Relaxed structures: I4/mmm Sr4P2O(001) on Aea2 Si2CN4(100)

3 cells of Sr4P2O(001) on 2 of Si2CN4(100), with [010] along [001]; the film is strained by +0.8% and −3.1% in the plane and +0.8% along its normal. The learned potential PET-MAD placed the film on the substrate, for up to three pairs of terminations. DFT then relaxed up to 6 Å on each side of the interface, with the rest of the substrate held and the rest of the film rigid, and the same atoms of each slab alone.

The interface (14 C, 56 N, 9 O, 18 P, 28 Si and 36 Sr atoms), relaxed in r2SCAN+rVV10:
161
Lattice="4.8351 0 0 0 13.9368 0 0 0 56" pbc="T T F"
N 4.102 2.68 7.502
N 1.685 9.649 7.502
N 1.886 0.836 7.927
N 4.304 7.804 7.927
Si 2.612 2.332 7.995
N 4.683 5.425 7.988
C 4.548 6.603 7.958
Si 0.195 9.3 7.995
N 2.265 12.393 7.988
C 2.13 13.571 7.958
Si 4.814 3.79 8.517
Si 2.396 10.758 8.517
N 1.663 3.497 8.794
N 4.08 10.465 8.794
N 4.098 3.741 10.133
N 1.68 10.709 10.133
Si 2.419 4.102 10.252
Si 0.001 11.07 10.252
N 2.147 5.763 10.435
N 4.565 12.732 10.435
C 2.201 6.93 10.735
C 4.618 13.898 10.735
N 4.607 1.131 11.021
N 2.189 8.1 11.021
Si 0.004 2.788 11.36
Si 2.422 9.756 11.36
N 1.672 3.189 11.52
N 4.089 10.158 11.52
N 4.098 3.167 12.871
N 1.681 10.136 12.871
Si 2.423 2.816 13.025
Si 0.005 9.784 13.025
N 2.144 1.196 13.41
N 4.561 8.164 13.41
C 2.175 0 13.551
C 4.593 6.968 13.551
N 4.561 5.772 13.692
N 2.144 12.741 13.692
Si 0.005 4.153 14.077
Si 2.423 11.121 14.077
N 1.681 3.801 14.231
N 4.098 10.769 14.231
N 4.098 3.801 15.594
N 1.681 10.769 15.594
Si 2.423 4.153 15.749
Si 0.005 11.121 15.749
N 2.144 5.772 16.133
N 4.561 12.741 16.133
C 4.593 0 16.275
C 2.175 6.968 16.275
N 4.561 1.196 16.416
N 2.144 8.164 16.416
Si 0.005 2.816 16.8
Si 2.423 9.784 16.8
N 1.681 3.167 16.955
N 4.098 10.136 16.955
N 4.098 3.167 18.318
N 1.681 10.136 18.318
Si 2.423 2.816 18.472
Si 0.005 9.784 18.472
N 2.144 1.196 18.857
N 4.561 8.164 18.857
C 2.175 0 18.998
C 4.593 6.968 18.998
N 4.561 5.772 19.139
N 2.144 12.741 19.139
Si 0.005 4.153 19.524
Si 2.423 11.121 19.524
N 1.681 3.801 19.678
N 4.098 10.769 19.678
N 1.644 10.769 21.042
N 4.134 3.778 21.052
Si 2.462 4.207 21.166
Si 4.81 11.161 21.185
N 2.242 5.869 21.492
N 4.577 12.837 21.489
C 4.63 0.052 21.834
C 2.167 7.027 21.823
N 2.042 8.183 22.164
N 4.631 1.192 22.263
Si 0.088 2.903 22.338
Si 2.339 9.857 22.339
N 1.777 3.212 22.376
N 4.028 10.2 22.383
N 4.239 3.407 23.843
N 1.56 10.403 23.829
N 2.074 13.178 23.867
Si 2.529 3.247 23.952
Si 4.698 10.113 23.976
C 2.145 0.435 24.101
N 2.207 1.575 24.525
N 4.352 8.488 24.567
C 4.49 7.272 24.678
Si 2.312 11.661 24.81
N 1.886 4.436 24.87
N 4.503 6.074 24.867
N 3.949 11.268 24.954
Si 0.241 4.358 25.093
Sr 4.494 13.918 25.532
Sr 2.669 5.738 26.786
Sr 3.299 9.624 26.872
P 1.735 12.303 26.923
P 0.017 3.567 27.208
P 0.765 7.898 27.771
Sr 2.917 3.206 29.432
Sr 3.074 12.53 29.602
Sr 0.623 0.973 29.733
Sr 0.555 5.562 29.722
Sr 0.726 10.141 29.727
Sr 3.081 7.832 29.808
O 3.16 10.207 29.828
O 2.973 5.486 29.907
O 3.06 0.905 29.972
P 0.646 3.22 31.811
P 0.646 7.866 31.811
P 0.646 12.512 31.811
Sr 3.063 0.897 32.445
Sr 3.063 5.543 32.445
Sr 3.063 10.189 32.445
Sr 0.646 3.22 34.852
Sr 0.646 7.866 34.852
Sr 0.646 12.511 34.852
P 3.063 0.898 35.486
P 3.063 5.544 35.486
P 3.063 10.189 35.486
Sr 0.646 0.897 37.666
O 0.646 3.22 37.666
Sr 3.063 3.221 37.666
Sr 0.646 5.543 37.666
O 0.646 7.866 37.666
Sr 3.063 7.866 37.666
Sr 0.646 10.189 37.666
O 0.646 12.511 37.666
Sr 3.063 12.512 37.666
P 3.063 0.898 39.846
P 3.063 5.543 39.846
P 3.063 10.189 39.846
Sr 0.646 3.22 40.48
Sr 0.646 7.866 40.48
Sr 0.646 12.511 40.48
Sr 3.063 0.897 42.887
Sr 3.063 5.543 42.887
Sr 3.063 10.189 42.887
P 0.646 3.221 43.521
P 0.646 7.866 43.521
P 0.646 12.512 43.521
Sr 3.059 3.22 45.732
Sr 3.059 7.865 45.732
Sr 3.059 12.511 45.732
Sr 0.644 0.896 45.786
Sr 0.644 5.542 45.786
Sr 0.644 10.187 45.786
O 3.061 0.896 45.911
O 3.061 5.542 45.911
O 3.061 10.188 45.911
P 0.639 3.216 47.918
P 0.639 7.862 47.918
P 0.639 12.507 47.918
Sr 3.065 0.907 48.496
Sr 3.065 5.552 48.496
Sr 3.065 10.198 48.496

The strained slab of I4/mmm Sr4P2O(001) alone (9 O, 18 P and 36 Sr atoms), relaxed in r2SCAN+rVV10:
63
Lattice="4.8351 0 0 0 13.9368 0 0 0 35.84" pbc="T T F"
Sr 3.13 0.927 7.128
Sr 3.131 5.571 7.127
Sr 3.13 10.216 7.128
P 0.71 3.245 7.684
P 0.71 7.891 7.684
P 0.71 12.537 7.685
O 3.129 0.924 9.671
O 3.129 5.569 9.668
O 3.129 10.214 9.671
Sr 0.711 0.922 9.799
Sr 0.711 5.569 9.797
Sr 0.711 10.214 9.8
Sr 3.128 3.246 9.873
Sr 3.128 7.891 9.871
Sr 3.128 12.537 9.869
P 0.712 3.246 12.065
P 0.712 7.892 12.065
P 0.712 12.537 12.065
Sr 3.13 0.923 12.699
Sr 3.13 5.569 12.699
Sr 3.13 10.214 12.699
Sr 0.712 3.246 15.106
Sr 0.712 7.891 15.106
Sr 0.712 12.537 15.106
P 3.13 0.924 15.74
P 3.13 5.569 15.74
P 3.13 10.215 15.74
Sr 0.712 0.923 17.919
O 0.712 3.246 17.92
Sr 3.13 3.246 17.92
Sr 0.712 5.569 17.919
O 0.712 7.891 17.92
Sr 3.13 7.892 17.92
Sr 0.712 10.214 17.919
O 0.712 12.537 17.92
Sr 3.13 12.537 17.92
P 3.129 0.923 20.1
P 3.129 5.569 20.1
P 3.129 10.214 20.1
Sr 0.712 3.246 20.734
Sr 0.712 7.891 20.734
Sr 0.712 12.537 20.734
Sr 3.13 0.923 23.14
Sr 3.13 5.569 23.14
Sr 3.13 10.214 23.14
P 0.712 3.247 23.775
P 0.712 7.892 23.775
P 0.712 12.538 23.775
Sr 0.71 0.921 26.04
Sr 3.125 3.245 25.986
Sr 0.71 5.567 26.04
Sr 3.125 7.891 25.986
Sr 0.71 10.213 26.04
Sr 3.125 12.536 25.986
O 3.127 0.922 26.164
O 3.127 5.567 26.164
O 3.127 10.213 26.164
P 0.706 3.242 28.172
P 0.706 7.887 28.172
P 0.706 12.533 28.172
Sr 3.131 0.932 28.75
Sr 3.131 5.578 28.75
Sr 3.131 10.223 28.75
